Relaxed surfaces of SbAc2Te2Fr (P-3m1)

Miller indices refer to the conventional cell with roughly a = 4.8 Å, c = 13.1 Å. A slab's termination, or an adsorbate's site, needn't be the most stable one. Unless it was free, the lattice is the bulk crystal's, which may come from another functional.

A (0001) slab (4 Ac, 2 Fr, 2 Sb and 4 Te atoms), relaxed in r2SCAN+rVV10:
12
Lattice="4.8353 0 0 0 8.3751 0 0 0 29.7245" pbc="T T F"
Fr 0 8.37 8.714
Te 0 2.792 11.079
Te 2.418 6.975 11.082
Ac 2.418 1.426 12.906
Ac 0 5.55 12.907
Sb 2.418 4.204 14.867
Sb 0 8.359 14.857
Ac 0 2.762 16.818
Ac 2.418 7.012 16.818
Te 2.418 1.395 18.646
Te 0 5.588 18.642
Fr 2.418 4.192 21.01

A (01-12) slab (8 Ac, 4 Fr, 4 Sb and 8 Te atoms), relaxed in r2SCAN+rVV10:
24
Lattice="4.8353 0 0 0 15.4848 0 0 0 27.8794" pbc="T T F"
Te 2.418 8.554 8.298
Fr 0 5.394 8.371
Ac 0 10.712 8.769
Sb 2.418 13.131 8.789
Te 2.418 2.25 8.866
Ac 0 15.428 8.984
Te 0 10.744 12.025
Fr 2.418 7.686 12.059
Ac 2.418 2.381 12.207
Ac 2.418 13.032 12.185
Te 0 4.65 12.337
Sb 0 15.449 12.267
Te 2.418 13.1 15.542
Sb 2.418 2.301 15.613
Ac 0 4.718 15.694
Ac 0 15.369 15.673
Fr 0 10.064 15.821
Te 2.418 7.006 15.855
Ac 2.418 2.322 18.895
Te 0 0.015 19.013
Sb 0 4.618 19.09
Ac 2.418 7.038 19.11
Fr 2.418 12.356 19.509
Te 0 9.195 19.582

A (01-13) slab (20 Ac, 10 Fr, 10 Sb and 20 Te atoms), relaxed in r2SCAN+rVV10:
60
Lattice="9.6707 0 0 -2.4177 18.0958 0 0 0 31.77" pbc="T T F"
Fr 0.002 4.152 8.282
Te 2.413 1.511 9.263
Te 7.26 1.513 9.263
Ac 2.42 17.417 9.774
Ac 7.253 17.392 9.796
Sb 0.009 15.109 10.017
Sb 4.83 15.105 10.016
Te 0.001 10.53 10.368
Te 4.839 10.559 10.382
Ac 2.414 12.762 10.461
Ac 7.26 12.762 10.456
Fr 2.469 7.597 11.208
Fr 7.205 7.597 11.208
Te 0.001 4.631 12.128
Te 4.836 4.612 12.177
Ac 2.432 2.355 12.49
Ac 7.241 2.355 12.49
Sb 2.419 18.073 12.991
Sb 7.254 18.077 12.996
Ac 0 15.69 13.366
Ac 4.837 15.688 13.364
Te 2.418 13.408 13.65
Te 7.256 13.407 13.644
Fr 0 10.431 14.263
Fr 4.835 10.437 14.276
Te 2.413 7.523 15.138
Te 7.257 7.524 15.139
Ac 0 5.255 15.433
Ac 4.835 5.253 15.434
Sb 2.418 2.907 15.885
Sb 7.253 2.907 15.885
Ac 0 0.561 16.336
Ac 4.836 0.559 16.337
Te 0.005 16.387 16.632
Te 4.831 16.386 16.631
Fr 2.417 13.479 17.507
Fr 7.253 13.473 17.494
Te 0 10.502 18.12
Te 4.833 10.503 18.126
Ac 2.417 8.22 18.404
Ac 7.251 8.222 18.406
Sb -0.002 5.837 18.779
Sb 4.835 5.833 18.774
Ac 2.403 3.459 19.28
Ac 7.266 3.459 19.28
Te -0.001 1.202 19.593
Te 4.834 1.183 19.642
Fr -0.051 16.313 20.562
Fr 4.883 16.313 20.562
Ac 0.004 11.148 21.309
Ac 4.828 11.148 21.314
Te 2.417 13.38 21.402
Te 7.25 13.351 21.388
Sb 2.409 8.801 21.753
Sb 7.259 8.805 21.754
Ac -0.002 6.493 21.996
Ac 4.836 6.518 21.974
Te 2.423 4.303 22.507
Te 7.246 4.301 22.507
Fr 4.833 1.662 23.488

A (0001) slab (8 Ac, 4 Fr, 4 Sb and 8 Te atoms), relaxed in r2SCAN+rVV10 with the first 14 atoms held:
24
Lattice="4.8353 0 0 0 8.3751 0 0 0 42.7491" pbc="T T F"
Sb 0 0 14.862
Sb 2.418 4.188 14.862
Ac 0 2.792 16.815
Ac 2.418 6.979 16.815
Te 2.418 1.396 18.637
Te 0 5.583 18.637
Fr 0 0 21.375
Fr 2.418 4.188 21.375
Te 0 2.792 24.112
Te 2.418 6.979 24.112
Ac 2.418 1.396 25.935
Ac 0 5.583 25.935
Sb 0 0 27.887
Sb 2.418 4.188 27.887
Fr 0 0.004 8.715
Te 0 2.797 11.081
Te 2.418 6.97 11.08
Ac 2.418 1.419 12.906
Ac 0 5.557 12.906
Ac 0 2.768 29.843
Ac 2.418 7.006 29.843
Te 2.418 1.39 31.668
Te 0 5.592 31.669
Fr 2.418 4.184 34.034
